Relaxed structures from a DFT study of these cases:
- tetrakis(dimethylamido)hafnium adsorbed on a full inhibitor layer of 3-hexyne (bound by hexyne → C6H9* + ½ H2; 2.8 per nm²) on bare TiN(100)
- the reaction Hf(NMe2)4 → C8H23HfN4* + H* (by C-H scission, on the surface's metal atoms; Hf(NMe2)4 = tetrakis(dimethylamido)hafnium) at a full inhibitor layer of 3-hexyne (bound by hexyne → C6H9* + ½ H2; 2.8 per nm²) on bare TiN(100)
- tetrakis(dimethylamido)hafnium adsorbed on a full inhibitor layer of 3-hexyne (bound by hexyne → C6H9* + ½ H2; 2.8 per nm²), less one molecule per cell, on bare TiN(100)

They can include metastable forms and reference structures, such as a clean host or a free molecule. Learned potentials proposed many of the starting structures, and made any amorphous part.

A slab (C38H69HfN84Ti80), relaxed in r2SCAN+rVV10 with the first 80 atoms held:
272
Lattice="13.3585 0 0 0 13.3585 0 0 0 30" pbc="T T F"
N 0 0 6
N 6.679 0 6
Ti 4.676 0.668 6
Ti 11.355 0.668 6
N 2.672 1.336 6
N 9.351 1.336 6
Ti 0.668 2.004 6
Ti 7.347 2.004 6
N 5.343 2.672 6
N 12.023 2.672 6
Ti 3.34 3.34 6
Ti 10.019 3.34 6
N 1.336 4.008 6
N 8.015 4.008 6
Ti 6.011 4.676 6
Ti 12.691 4.676 6
N 4.008 5.343 6
N 10.687 5.343 6
Ti 2.004 6.011 6
Ti 8.683 6.011 6
N 0 6.679 6
N 6.679 6.679 6
Ti 4.676 7.347 6
Ti 11.355 7.347 6
N 2.672 8.015 6
N 9.351 8.015 6
Ti 0.668 8.683 6
Ti 7.347 8.683 6
N 5.343 9.351 6
N 12.023 9.351 6
Ti 3.34 10.019 6
Ti 10.019 10.019 6
N 1.336 10.687 6
N 8.015 10.687 6
Ti 6.011 11.355 6
Ti 12.691 11.355 6
N 4.008 12.023 6
N 10.687 12.023 6
Ti 2.004 12.691 6
Ti 8.683 12.691 6
Ti 0 0 8.112
Ti 6.679 0 8.112
N 4.676 0.668 8.112
N 11.355 0.668 8.112
Ti 2.672 1.336 8.112
Ti 9.351 1.336 8.112
N 0.668 2.004 8.112
N 7.347 2.004 8.112
Ti 5.343 2.672 8.112
Ti 12.023 2.672 8.112
N 3.34 3.34 8.112
N 10.019 3.34 8.112
Ti 1.336 4.008 8.112
Ti 8.015 4.008 8.112
N 6.011 4.676 8.112
N 12.691 4.676 8.112
Ti 4.008 5.343 8.112
Ti 10.687 5.343 8.112
N 2.004 6.011 8.112
N 8.683 6.011 8.112
Ti 0 6.679 8.112
Ti 6.679 6.679 8.112
N 4.676 7.347 8.112
N 11.355 7.347 8.112
Ti 2.672 8.015 8.112
Ti 9.351 8.015 8.112
N 0.668 8.683 8.112
N 7.347 8.683 8.112
Ti 5.343 9.351 8.112
Ti 12.023 9.351 8.112
N 3.34 10.019 8.112
N 10.019 10.019 8.112
Ti 1.336 10.687 8.112
Ti 8.015 10.687 8.112
N 6.011 11.355 8.112
N 12.691 11.355 8.112
Ti 4.008 12.023 8.112
Ti 10.687 12.023 8.112
N 2.004 12.691 8.112
N 8.683 12.691 8.112
Ti 4.702 0.658 10.215
Ti 11.337 0.69 10.244
N 2.673 1.333 10.231
Ti 0.649 2.009 10.215
Ti 7.369 1.985 10.221
N 5.351 2.676 10.234
N 12.026 2.669 10.249
Ti 10.046 3.335 10.236
Ti 3.346 3.36 10.215
N 1.333 4.018 10.237
N 8.016 4.009 10.238
Ti 5.988 4.708 10.219
Ti 12.66 4.67 10.22
N 4.004 5.353 10.247
Ti 2.034 6.031 10.243
Ti 8.695 6.015 10.247
N 0.006 6.683 10.242
Ti 11.36 7.353 10.24
Ti 0.658 8.719 10.228
Ti 7.319 8.679 10.248
N 12.016 9.348 10.231
Ti 3.348 9.994 10.244
Ti 10.019 10.012 10.24
N 1.346 10.688 10.249
Ti 6.031 11.347 10.242
Ti 12.7 11.326 10.231
N 4.011 12.016 10.241
Ti 1.994 12.664 10.218
Ti 8.659 12.691 10.237
N 6.678 13.355 10.243
N 13.349 13.354 10.241
N 9.353 1.333 10.253
N 10.683 5.346 10.257
N 6.683 6.68 10.262
Ti 4.683 7.353 10.259
N 2.667 8.018 10.26
N 9.345 8.015 10.252
N 5.341 9.352 10.259
N 8.02 10.678 10.252
N 10.685 12.025 10.251
Ti 0.004 0.001 12.225
Ti 2.674 1.336 12.206
Ti 5.344 2.671 12.218
Ti 1.338 4.007 12.22
Ti 8.018 4.02 12.217
Ti 13.352 6.683 12.24
Ti 4.012 12.024 12.228
Ti 10.689 12.028 12.24
N 4.66 0.674 12.349
N 0.691 1.997 12.333
N 7.337 2.035 12.302
N 9.998 3.323 12.323
N 6.023 4.65 12.304
N 12.716 4.694 12.3
Ti 2.655 8.03 12.349
Ti 9.356 7.999 12.252
N 0.641 8.686 12.282
N 7.356 8.66 12.33
N 3.363 10.026 12.318
N 10.021 10.017 12.336
Ti 8.002 10.681 12.344
N 6.005 11.383 12.318
N 8.692 12.675 12.339
Ti 6.672 0.012 12.383
N 11.362 0.663 12.383
Ti 9.321 1.33 12.364
Ti 12.044 2.676 12.358
N 3.333 3.321 12.358
Ti 3.995 5.324 12.391
Ti 10.707 5.314 12.406
N 1.998 6.005 12.353
N 8.685 6.001 12.384
Ti 6.641 6.661 12.379
N 11.352 7.33 12.368
N 4.662 7.371 12.365
Ti 12.018 9.362 12.41
Ti 1.343 10.71 12.405
N 12.692 11.371 12.383
N 2.008 12.71 12.358
Ti 5.344 9.366 12.466
H 11.989 9.279 14.179
H 0.87 6.266 14.497
C 4.1 5.214 14.646
C 1.694 10.672 14.641
C 6.645 0.226 14.651
C 12.508 2.839 14.715
C 10.775 4.814 14.713
C 5.64 9.629 14.7
C 7.784 0.749 14.831
C 9.065 1.214 14.805
C 11.649 3.736 14.803
H 9.74 4.479 14.761
C 5.188 5.836 14.839
C 6.432 6.382 14.84
H 13.27 7.749 14.809
C 2.023 8.082 14.789
C 1.875 9.426 14.834
C 6.823 10.116 14.794
C 8.129 10.417 14.843
H 4.259 1.581 14.854
H 8.763 8.361 14.88
H 10.119 9.521 14.887
H 11.137 0.69 15.034
H 13.176 0.857 14.99
H 9.21 2.284 14.969
H 7.543 4.528 14.968
H 6.511 7.455 15.015
H 3.009 7.654 14.963
H 8.417 11.456 14.989
H 4.852 12.498 15.048
H 10.054 12.66 14.952
H 1.058 2.059 15.139
H 2.068 4.773 15.117
H 8.523 5.997 15.146
C 0.828 7.207 15.062
H 2.52 12.549 15.131
C 9.105 9.337 15.25
C 10.162 0.321 15.34
H 10.656 6.923 15.251
C 0.009 1.858 15.398
C 7.566 5.544 15.387
H 0.817 12.445 15.399
H 3.207 3.515 15.49
C 3.069 4.602 15.53
H 12.713 10.73 15.515
C 1.746 11.875 15.522
C 5.47 13.273 15.518
C 11.055 5.985 15.645
C 4.625 1.157 15.794
H 12.126 6.117 15.775
H 4.634 8.223 15.922
C 4.84 9.298 15.932
H 3.862 9.774 15.862
H 0.756 6.902 16.114
H 5.216 1.926 16.297
H 11.832 8.465 16.303
H 9.145 9.236 16.346
C 12.077 11.112 16.307
H 11.752 12.144 16.316
H 10.146 0.239 16.434
H 3.761 0.917 16.42
H 7.512 5.428 16.477
H 5.809 12.845 16.469
H 10.622 5.823 16.641
C 13.196 1.836 16.916
C 3.122 5.078 16.979
H 2.983 6.16 17.033
C 1.991 11.611 17.005
H 12.168 1.583 17.183
C 12.139 8.945 17.235
H 2.962 11.14 17.165
H 0.061 2.818 17.336
H 13.231 8.919 17.296
H 6.499 9.203 17.325
C 5.508 9.661 17.252
N 11.655 10.324 17.264
H 5.64 10.742 17.343
H 8.073 13.138 17.267
H 0.509 1.103 17.372
H 4.094 4.845 17.419
H 1.226 10.947 17.413
H 2.345 4.6 17.583
H 7.889 11.427 17.642
H 1.971 12.542 17.579
H 9.556 7.5 18.002
H 11.734 8.38 18.084
H 4.909 9.318 18.101
C 8.117 12.405 18.083
H 7.819 7.626 18.284
H 9.754 1.116 18.513
N 9.425 12.4 18.723
C 8.805 7.757 18.752
H 7.315 12.646 18.798
Hf 10.318 10.597 18.894
N 8.992 9.109 19.231
C 9.751 0.333 19.286
H 12.653 12.109 19.342
H 8.879 7.027 19.571
H 6.958 9.456 19.742
H 10.738 0.317 19.753
H 9.02 0.637 20.049
C 7.962 9.497 20.184
C 12.688 11.603 20.315
H 0.303 11.094 20.373
H 8.122 10.527 20.533
N 11.587 10.668 20.457
H 7.97 8.849 21.072
H 12.668 12.381 21.092
C 11.613 9.968 21.72
H 10.77 9.279 21.789
H 12.538 9.387 21.839
H 11.556 10.665 22.568

A slab (C38H69HfN84Ti80, net moment 0.6 μB), relaxed in r2SCAN+rVV10 with the first 80 atoms held:
272
Lattice="13.3585 0 0 0 13.3585 0 0 0 30" pbc="T T F"
N 0 0 6
N 6.679 0 6
Ti 4.676 0.668 6
Ti 11.355 0.668 6
N 2.672 1.336 6
N 9.351 1.336 6
Ti 0.668 2.004 6
Ti 7.347 2.004 6
N 5.343 2.672 6
N 12.023 2.672 6
Ti 3.34 3.34 6
Ti 10.019 3.34 6
N 1.336 4.008 6
N 8.015 4.008 6
Ti 6.011 4.676 6
Ti 12.691 4.676 6
N 4.008 5.343 6
N 10.687 5.343 6
Ti 2.004 6.011 6
Ti 8.683 6.011 6
N 0 6.679 6
N 6.679 6.679 6
Ti 4.676 7.347 6
Ti 11.355 7.347 6
N 2.672 8.015 6
N 9.351 8.015 6
Ti 0.668 8.683 6
Ti 7.347 8.683 6
N 5.343 9.351 6
N 12.023 9.351 6
Ti 3.34 10.019 6
Ti 10.019 10.019 6
N 1.336 10.687 6
N 8.015 10.687 6
Ti 6.011 11.355 6
Ti 12.691 11.355 6
N 4.008 12.023 6
N 10.687 12.023 6
Ti 2.004 12.691 6
Ti 8.683 12.691 6
Ti 0 0 8.112
Ti 6.679 0 8.112
N 4.676 0.668 8.112
N 11.355 0.668 8.112
Ti 2.672 1.336 8.112
Ti 9.351 1.336 8.112
N 0.668 2.004 8.112
N 7.347 2.004 8.112
Ti 5.343 2.672 8.112
Ti 12.023 2.672 8.112
N 3.34 3.34 8.112
N 10.019 3.34 8.112
Ti 1.336 4.008 8.112
Ti 8.015 4.008 8.112
N 6.011 4.676 8.112
N 12.691 4.676 8.112
Ti 4.008 5.343 8.112
Ti 10.687 5.343 8.112
N 2.004 6.011 8.112
N 8.683 6.011 8.112
Ti 0 6.679 8.112
Ti 6.679 6.679 8.112
N 4.676 7.347 8.112
N 11.355 7.347 8.112
Ti 2.672 8.015 8.112
Ti 9.351 8.015 8.112
N 0.668 8.683 8.112
N 7.347 8.683 8.112
Ti 5.343 9.351 8.112
Ti 12.023 9.351 8.112
N 3.34 10.019 8.112
N 10.019 10.019 8.112
Ti 1.336 10.687 8.112
Ti 8.015 10.687 8.112
N 6.011 11.355 8.112
N 12.691 11.355 8.112
Ti 4.008 12.023 8.112
Ti 10.687 12.023 8.112
N 2.004 12.691 8.112
N 8.683 12.691 8.112
Ti 4.702 0.658 10.215
Ti 11.336 0.691 10.245
N 2.673 1.333 10.231
Ti 0.649 2.009 10.215
Ti 7.369 1.985 10.221
N 5.351 2.676 10.234
N 12.026 2.668 10.25
Ti 10.045 3.334 10.236
Ti 3.346 3.36 10.215
N 1.333 4.018 10.238
N 8.016 4.01 10.238
Ti 5.988 4.709 10.219
Ti 12.661 4.669 10.22
N 4.004 5.353 10.247
Ti 2.034 6.031 10.244
Ti 8.695 6.015 10.248
N 0.006 6.682 10.242
Ti 11.36 7.354 10.239
Ti 0.658 8.719 10.227
Ti 7.319 8.679 10.248
N 12.016 9.348 10.228
Ti 3.348 9.994 10.244
Ti 10.019 10.012 10.24
N 1.346 10.689 10.25
Ti 6.031 11.346 10.242
Ti 12.7 11.326 10.23
N 4.011 12.016 10.241
Ti 1.993 12.664 10.218
Ti 8.659 12.692 10.238
N 6.678 13.355 10.244
N 13.349 13.354 10.242
N 9.352 1.333 10.253
N 10.683 5.346 10.257
N 6.683 6.68 10.262
Ti 4.683 7.353 10.259
N 2.667 8.018 10.261
N 9.345 8.015 10.252
N 5.341 9.353 10.259
N 8.02 10.678 10.252
N 10.685 12.025 10.252
Ti 0.003 0.001 12.227
Ti 2.674 1.336 12.206
Ti 5.344 2.671 12.218
Ti 1.338 4.007 12.221
Ti 8.018 4.021 12.218
Ti 13.352 6.683 12.241
Ti 4.012 12.024 12.229
Ti 10.689 12.027 12.241
N 4.66 0.675 12.348
N 0.691 1.997 12.332
N 7.336 2.035 12.3
N 9.997 3.324 12.322
N 6.023 4.65 12.303
N 12.715 4.694 12.299
Ti 9.357 7.999 12.254
N 0.641 8.686 12.279
N 7.356 8.66 12.327
N 3.364 10.026 12.317
N 10.022 10.017 12.334
Ti 8.003 10.681 12.344
N 6.005 11.382 12.317
N 8.692 12.675 12.34
Ti 6.671 0.011 12.384
N 11.361 0.663 12.383
Ti 9.32 1.33 12.367
Ti 12.044 2.676 12.362
N 3.333 3.321 12.356
Ti 3.996 5.324 12.393
Ti 10.707 5.313 12.406
N 1.998 6.005 12.354
N 8.685 6.001 12.384
Ti 6.641 6.661 12.381
N 11.352 7.33 12.365
N 4.662 7.372 12.365
Ti 2.654 8.03 12.352
Ti 12.02 9.36 12.412
Ti 1.343 10.711 12.408
N 12.691 11.37 12.381
N 2.008 12.71 12.357
Ti 5.344 9.367 12.469
H 11.998 9.273 14.168
H 0.844 6.285 14.505
C 4.095 5.209 14.646
C 1.69 10.678 14.639
C 6.636 0.216 14.65
C 12.502 2.843 14.704
C 10.777 4.824 14.718
C 5.649 9.632 14.697
C 7.77 0.75 14.827
C 9.047 1.228 14.799
C 11.648 3.747 14.804
H 9.74 4.494 14.763
C 5.182 5.832 14.836
C 6.428 6.379 14.833
H 13.267 7.778 14.845
C 2.024 8.088 14.784
H 8.776 8.336 14.823
C 1.88 9.433 14.827
C 6.838 10.108 14.792
C 8.146 10.395 14.843
H 4.25 1.576 14.863
H 3.01 7.655 14.947
H 10.134 9.495 14.893
H 11.122 0.718 15.043
H 13.158 0.86 15.008
H 9.177 2.299 14.964
H 7.542 4.526 14.968
H 6.504 7.451 15.017
H 8.447 11.429 15.002
H 4.839 12.49 15.038
H 10.047 12.682 14.982
H 1.047 2.057 15.14
H 2.058 4.79 15.114
C 0.824 7.225 15.075
H 2.473 12.574 15.125
H 8.516 5.998 15.154
H 10.698 6.946 15.22
C 9.114 9.299 15.231
C 10.148 0.349 15.351
C 13.356 1.866 15.402
C 7.559 5.542 15.387
H 0.771 12.424 15.402
H 3.181 3.515 15.477
C 3.056 4.604 15.526
C 1.717 11.882 15.52
C 5.459 13.26 15.513
C 11.061 6.004 15.638
H 12.627 10.74 15.558
C 4.618 1.145 15.799
H 12.131 6.111 15.797
H 4.622 8.232 15.909
C 4.85 9.302 15.931
H 3.881 9.797 15.871
H 0.771 6.916 16.127
H 5.213 1.91 16.304
H 9.136 9.162 16.323
H 10.129 0.287 16.446
H 3.755 0.902 16.426
C 12.027 11.136 16.37
H 11.711 12.169 16.382
H 7.496 5.427 16.476
H 11.764 8.446 16.456
H 5.798 12.823 16.46
H 10.595 5.868 16.622
C 13.185 1.864 16.919
C 3.116 5.068 16.978
H 2.987 6.15 17.041
C 1.972 11.621 17.001
H 12.156 1.622 17.189
H 2.945 11.152 17.157
H 0.057 2.85 17.327
C 12.137 8.976 17.336
H 13.232 8.966 17.304
H 6.511 9.15 17.317
C 5.533 9.635 17.251
H 8.082 13.141 17.293
H 0.491 1.132 17.384
H 4.087 4.823 17.415
N 11.632 10.346 17.365
H 5.694 10.711 17.35
H 1.208 10.959 17.413
H 2.337 4.592 17.579
H 1.953 12.554 17.572
H 7.936 11.428 17.679
H 4.927 9.302 18.099
C 8.131 12.414 18.116
H 9.672 7.543 18.157
H 11.821 8.434 18.236
H 7.922 7.635 18.368
H 9.718 1.166 18.555
N 9.424 12.446 18.781
H 7.307 12.64 18.812
C 8.886 7.796 18.871
Hf 10.347 10.656 18.997
C 9.711 0.391 19.336
N 9.025 9.159 19.334
H 12.646 12.208 19.397
H 8.942 7.081 19.705
H 10.687 0.398 19.827
H 6.966 9.458 19.765
H 8.957 0.69 20.079
C 7.953 9.536 20.242
H 0.331 11.208 20.409
C 12.714 11.713 20.375
H 8.072 10.575 20.576
N 11.618 10.779 20.56
H 7.945 8.904 21.141
H 12.715 12.5 21.142
C 11.683 10.093 21.829
H 10.849 9.396 21.926
H 12.617 9.521 21.93
H 11.641 10.797 22.672

A slab (C32H60HfN84Ti80), relaxed in r2SCAN+rVV10 with the first 80 atoms held:
257
Lattice="13.3585 0 0 0 13.3585 0 0 0 27.5" pbc="T T F"
N 0 0 6
N 6.679 0 6
Ti 4.676 0.668 6
Ti 11.355 0.668 6
N 2.672 1.336 6
N 9.351 1.336 6
Ti 0.668 2.004 6
Ti 7.347 2.004 6
N 5.343 2.672 6
N 12.023 2.672 6
Ti 3.34 3.34 6
Ti 10.019 3.34 6
N 1.336 4.008 6
N 8.015 4.008 6
Ti 6.011 4.676 6
Ti 12.691 4.676 6
N 4.008 5.343 6
N 10.687 5.343 6
Ti 2.004 6.011 6
Ti 8.683 6.011 6
N 0 6.679 6
N 6.679 6.679 6
Ti 4.676 7.347 6
Ti 11.355 7.347 6
N 2.672 8.015 6
N 9.351 8.015 6
Ti 0.668 8.683 6
Ti 7.347 8.683 6
N 5.343 9.351 6
N 12.023 9.351 6
Ti 3.34 10.019 6
Ti 10.019 10.019 6
N 1.336 10.687 6
N 8.015 10.687 6
Ti 6.011 11.355 6
Ti 12.691 11.355 6
N 4.008 12.023 6
N 10.687 12.023 6
Ti 2.004 12.691 6
Ti 8.683 12.691 6
Ti 0 0 8.112
Ti 6.679 0 8.112
N 4.676 0.668 8.112
N 11.355 0.668 8.112
Ti 2.672 1.336 8.112
Ti 9.351 1.336 8.112
N 0.668 2.004 8.112
N 7.347 2.004 8.112
Ti 5.343 2.672 8.112
Ti 12.023 2.672 8.112
N 3.34 3.34 8.112
N 10.019 3.34 8.112
Ti 1.336 4.008 8.112
Ti 8.015 4.008 8.112
N 6.011 4.676 8.112
N 12.691 4.676 8.112
Ti 4.008 5.343 8.112
Ti 10.687 5.343 8.112
N 2.004 6.011 8.112
N 8.683 6.011 8.112
Ti 0 6.679 8.112
Ti 6.679 6.679 8.112
N 4.676 7.347 8.112
N 11.355 7.347 8.112
Ti 2.672 8.015 8.112
Ti 9.351 8.015 8.112
N 0.668 8.683 8.112
N 7.347 8.683 8.112
Ti 5.343 9.351 8.112
Ti 12.023 9.351 8.112
N 3.34 10.019 8.112
N 10.019 10.019 8.112
Ti 1.336 10.687 8.112
Ti 8.015 10.687 8.112
N 6.011 11.355 8.112
N 12.691 11.355 8.112
Ti 4.008 12.023 8.112
Ti 10.687 12.023 8.112
N 2.004 12.691 8.112
N 8.683 12.691 8.112
N 6.679 0 10.246
N 13.35 0.004 10.237
Ti 4.701 0.655 10.223
Ti 11.334 0.694 10.242
N 2.674 1.337 10.238
Ti 0.645 2.009 10.221
Ti 7.369 1.987 10.228
N 5.351 2.673 10.238
N 12.024 2.67 10.249
Ti 10.046 3.34 10.248
Ti 3.348 3.355 10.217
N 1.334 4.009 10.236
N 8.019 4.008 10.247
Ti 5.992 4.701 10.22
Ti 12.666 4.666 10.213
N 4.005 5.347 10.242
Ti 2.027 6.008 10.231
Ti 8.687 6.015 10.25
N 0.007 6.679 10.235
Ti 4.692 7.342 10.24
Ti 11.35 7.328 10.227
N 2.676 8.016 10.247
N 9.342 8.014 10.248
Ti 0.668 8.697 10.219
Ti 7.316 8.679 10.24
N 12.012 9.35 10.236
N 5.341 9.354 10.249
Ti 3.362 10.012 10.236
Ti 9.993 10.021 10.236
N 1.344 10.686 10.232
Ti 6.036 11.355 10.241
Ti 12.694 11.357 10.219
N 4.013 12.02 10.245
N 10.679 12.028 10.248
Ti 1.999 12.682 10.219
Ti 8.658 12.696 10.238
N 9.352 1.337 10.257
N 10.683 5.342 10.261
N 6.685 6.677 10.259
N 8.014 10.68 10.257
Ti 0.004 0 12.227
Ti 2.672 1.334 12.218
Ti 5.345 2.671 12.223
Ti 1.336 4.011 12.222
Ti 8.027 4.024 12.237
Ti 0.004 6.694 12.229
Ti 2.675 8.013 12.24
Ti 9.349 8.004 12.245
Ti 12.021 9.353 12.218
Ti 1.332 10.688 12.244
Ti 4.004 12.026 12.239
Ti 10.684 12.025 12.237
N 0.688 1.996 12.342
N 7.341 2.037 12.305
N 6.02 4.648 12.301
N 12.721 4.695 12.278
N 4.663 7.363 12.341
N 7.353 8.656 12.323
N 6.003 11.383 12.324
N 8.69 12.67 12.333
Ti 6.671 0.012 12.402
N 4.659 0.675 12.364
N 11.364 0.66 12.375
Ti 9.334 1.334 12.368
Ti 12.036 2.668 12.388
N 3.332 3.324 12.358
N 10.008 3.339 12.372
Ti 3.99 5.327 12.386
Ti 10.726 5.323 12.376
N 1.992 6.015 12.373
N 8.69 6.007 12.377
Ti 6.635 6.659 12.376
N 11.359 7.358 12.36
N 0.662 8.683 12.376
Ti 5.334 9.36 12.41
N 3.328 10.024 12.374
N 10.028 10.014 12.366
Ti 7.999 10.674 12.363
N 12.682 11.355 12.362
N 2 12.695 12.381
H 1.314 10.323 14.537
C 6.724 0.272 14.637
C 12.357 2.875 14.637
C 4.035 5.28 14.645
C 5.464 9.541 14.64
H 13.21 6.238 14.703
C 7.889 0.747 14.827
C 9.195 1.108 14.827
C 5.168 5.812 14.84
C 6.449 6.27 14.826
H 8.822 8.351 14.824
C 6.651 9.966 14.822
C 7.952 10.339 14.836
H 0.096 11.613 14.792
C 11.782 3.98 14.869
H 7.358 4.302 14.858
C 11.279 5.248 14.877
H 8.51 5.653 14.921
H 11.833 7.353 14.915
H 9.981 12.455 14.928
H 11.215 0.362 14.993
H 9.449 2.158 14.986
H 2.031 4.591 14.959
H 10.009 9.663 14.99
H 8.156 11.392 15.035
H 13.061 0.899 15.062
H 3.573 2.618 15.106
H 6.599 7.321 15.08
H 0.884 2.157 15.181
C 12.239 6.382 15.206
C 10.212 0.096 15.316
H 4.733 0.534 15.301
C 7.537 5.309 15.265
H 10.283 5.369 15.298
C 9.005 9.338 15.275
H 3.469 9.75 15.345
C 0.635 10.793 15.29
H 3.039 11.914 15.32
C 13.197 1.927 15.425
H 5.322 12.252 15.384
C 2.982 4.664 15.506
H 4.145 8.155 15.53
H 13.258 10.023 15.549
C 4.388 9.222 15.627
H 1.806 13.143 15.61
C 5.612 13.293 15.57
C 3.408 3.268 15.97
C 2.311 12.276 16.067
H 12.474 6.423 16.276
H 10.212 0.014 16.408
H 7.578 5.191 16.355
H 2.78 5.294 16.379
H 8.994 9.182 16.359
N 1.377 11.239 16.435
H 4.344 3.321 16.529
H 2.647 2.811 16.608
H 1.214 8.043 16.774
H 10.958 11.016 16.822
C 12.996 1.969 16.935
H 2.874 12.63 16.934
C 5.954 0.124 17.044
C 4.763 9.553 17.068
H 6.241 1.159 17.244
H 11.965 1.724 17.196
H 5.042 10.607 17.155
H 13.207 2.97 17.32
H 6.794 12.842 17.324
H 0.299 1.257 17.438
H 2.748 7.403 17.377
H 5.623 8.959 17.386
H 11.051 8.614 17.529
H 12.071 12.162 17.578
C 1.729 7.692 17.677
H 3.931 9.36 17.749
H 5.106 13.231 17.688
C 11.459 11.27 17.768
H 1.214 6.779 18.013
N 12.276 10.178 18.256
Hf 0.906 10.527 18.311
C 11.517 8.965 18.463
H 10.677 11.557 18.488
N 1.736 8.712 18.705
H 12.166 8.173 18.838
H 3.381 11.471 19.146
H 10.706 9.115 19.191
H 3.093 13.173 19.538
H 3.487 8.008 19.666
N 1.395 11.908 19.706
C 2.821 12.143 19.814
C 2.443 8.278 19.889
H 0.799 0.474 20.345
H 1.969 7.394 20.34
H 12.914 12.572 20.446
H 2.453 9.071 20.641
C 0.622 12.77 20.57
H 3.195 11.961 20.832
H 0.874 12.616 21.629
